Relaxed crystal structures

ZnIn2Se3 (R3m), relaxed in r2SCAN:
{"group": "R3m", "cell": {"a": 4.048, "c": 35.8}, "sites": [["In", "3a", 0, 0, 0.0357], ["In", "3a", 0, 0, 0.114], ["Zn", "3a", 0, 0, 0.5623], ["Se", "3a", 0, 0, 0.3347], ["Se", "3a", 0, 0, 0.483], ["Se", "3a", 0, 0, 0.9096]]}

ZnIn2Se3 (P3m1), relaxed in r2SCAN:
{"group": "P3m1", "cell": {"a": 4.048, "c": 12.004}, "sites": [["Se", "1b", "1/3", "2/3", 0], ["In", "1a", 0, 0, 0.1025], ["In", "1a", 0, 0, 0.3359], ["Se", "1b", "1/3", "2/3", 0.4417], ["Zn", "1b", "1/3", "2/3", 0.6809], ["Se", "1a", 0, 0, 0.7214]]}

MgIn2Se3 (P3m1), relaxed in r2SCAN:
{"group": "P3m1", "cell": {"a": 4.17, "c": 11.704}, "sites": [["Se", "1b", "1/3", "2/3", 0], ["In", "1a", 0, 0, 0.0972], ["In", "1a", 0, 0, 0.3374], ["Se", "1b", "1/3", "2/3", 0.4405], ["Mg", "1b", "1/3", "2/3", 0.6855], ["Se", "1a", 0, 0, 0.7316]]}

ZnInSe2 (P3m1), relaxed in r2SCAN:
{"group": "P3m1", "cell": {"a": 4.043, "c": 15.449}, "sites": [["Se", "1b", "1/3", "2/3", 0], ["In", "1a", 0, 0, 0.0816], ["In", "1a", 0, 0, 0.2627], ["Se", "1b", "1/3", "2/3", 0.3442], ["Se", "1a", 0, 0, 0.5639], ["Zn", "1c", "2/3", "1/3", 0.6104], ["Zn", "1a", 0, 0, 0.7345], ["Se", "1c", "2/3", "1/3", 0.781]]}

ZnIn4Se5 (P-3m1), relaxed in r2SCAN:
{"group": "P-3m1", "cell": {"a": 4.045, "c": 41.634}, "sites": [["Zn", "2d", "1/3", "2/3", 0.0231], ["Se", "2d", "1/3", "2/3", 0.9598], ["Se", "2d", "1/3", "2/3", 0.1224], ["In", "2d", "1/3", "2/3", 0.8474], ["In", "2d", "1/3", "2/3", 0.7802], ["Se", "2d", "1/3", "2/3", 0.25], ["Se", "2d", "1/3", "2/3", 0.6684], ["In", "2d", "1/3", "2/3", 0.3618], ["In", "2d", "1/3", "2/3", 0.429], ["Se", "2d", "1/3", "2/3", 0.5408]]}

HgZn2Se3 (Cmc21), relaxed in r2SCAN:
{"group": "Cmc2_1", "cell": {"a": 12.339, "b": 7.133, "c": 6.75}, "sites": [["Hg", "4a", 0, 0.1752, 0], ["Zn", "8b", 0.3302, 0.1637, -0.0008], ["Se", "4a", 0, 0.1874, 0.3959], ["Se", "8b", 0.3218, 0.1552, 0.3636]]}

Zn3TeSe2 (Imm2), relaxed in r2SCAN:
{"group": "Imm2", "cell": {"a": 12.348, "b": 4.119, "c": 5.8}, "sites": [["Te", "2a", 0, 0, 0], ["Se", "4c", 0.3314, 0, 0.0023], ["Zn", "2b", 0, 0.5, 0.2757], ["Zn", "4c", 0.325, 0.5, 0.2401]]}

Hg3Zn5Se8 (Pm), relaxed in r2SCAN:
{"group": "Pm", "cell": {"a": 7.17, "b": 8.235, "c": 6.794, "beta": 89.95}, "sites": [["Hg", "1a", 0.167, 0, 0], ["Hg", "1b", 0.1582, 0.5, 0.0034], ["Hg", "1a", 0.8219, 0, 0.498], ["Zn", "1b", 0.822, 0.5, 0.4943], ["Zn", "2c", 0.6608, 0.2556, -0.0069], ["Zn", "2c", 0.3347, 0.2555, 0.4923], ["Se", "1a", 0.1828, 0, 0.3901], ["Se", "1b", 0.1547, 0.5, 0.3932], ["Se", "2c", 0.6537, 0.2656, 0.3564], ["Se", "1a", 0.8118, 0, 0.8908], ["Se", "1b", 0.8134, 0.5, 0.8584], ["Se", "2c", 0.3486, 0.2524, 0.8529]]}

HgZn2Se3 (P42/mnm), relaxed in r2SCAN:
{"group": "P4_2/mnm", "cell": {"a": 7.091, "c": 12.443}, "sites": [["Hg", "4f", 0.3154, 0.3154, 0], ["Zn", "8j", 0.3281, 0.3281, 0.3334], ["Se", "4g", 0.2985, 0.7015, 0], ["Se", "8j", 0.1784, 0.1784, 0.1791]]}

ZnSe (P42/mnm), relaxed in r2SCAN:
{"group": "P4_2/mnm", "cell": {"a": 6.888, "c": 4.03}, "sites": [["Zn", "4f", 0.3266, 0.3266, 0], ["Se", "4g", 0.3126, 0.6874, 0]]}
